Na2SnS2Te (Imm2)

This crystal was derived from Ag2SnS2Te (Imm2; itself a constructed crystal) by replacing Ag by Na.

Method
We optimised the atoms and lattice with plane-wave HSE06 in our DFT code, keeping the symmetry. We then ran r2SCAN+rVV10 (VASP) on the result. For comparison we relaxed it with r2SCAN (our DFT code) and the machine-learned potential PET-OMat-S.

Computing times, on virtual CPUs of a shared AMD EPYC server
Method | k-points | One run
HSE06 (our DFT code) | 6×6×6 | 71 s on 4 CPUs
r2SCAN (our DFT code) | 6×6×6 | 85 s on 1 CPU
r2SCAN+rVV10 (VASP) | 6×6×6 | not given
MGGAC (VASP) | 6×6×6 | not given
PBEsol0 (our DFT code) | 4×4×4 | 65 s on 2 CPUs
PET-OMat-S | n/a | under 1 s on 1 CPU
One run is the wall time to compute the 6-atom cell from scratch, at fixed geometry with those k-points, plus any analysis of its bands, orbitals and charges, which differs between methods.

Spin-orbit coupling is left out of the properties listed below, though the crystal holds Te. The formation energy's elemental references include the S8 molecule.

Structure
Orthorhombic, Imm2 (No. 44), with a = 4.344 Å, b = 12.997 Å, c = 6.826 Å
S 4d (0, 0.1547, 0.265)
Na 4d (0, 0.3144, 0.000)
Sn 2a (0, 0, 0.087)
Te 2b (0, 1/2, 0.323)

Na has 3 S at 2.73 to 2.75 and 1 Te at 3.27 Å; Sn has 2 S at 2.35 and 2 Te at 2.82 Å.

Properties
Method | Band gap (eV) | Formation energy (eV/atom) | Volume per atom (Å³) | Harmonic-mean electron mass (m_e)
HSE06 | 2.44 | −0.826 | 32.11 | n/a
r2SCAN | 1.95 | −0.883 | 31.88 | 0.303
PET-OMat-S | n/a | −0.746 | 32.88 | n/a
r2SCAN+rVV10 | 1.92 | n/a | n/a | n/a

In HSE06 the gap is nearly direct. Local-orbital optB88-vdW in the program CP2K has no result, as it failed a test of convergence.

Stability
At 0 K, PET-OMat-S finds almost no stiffness against one strain.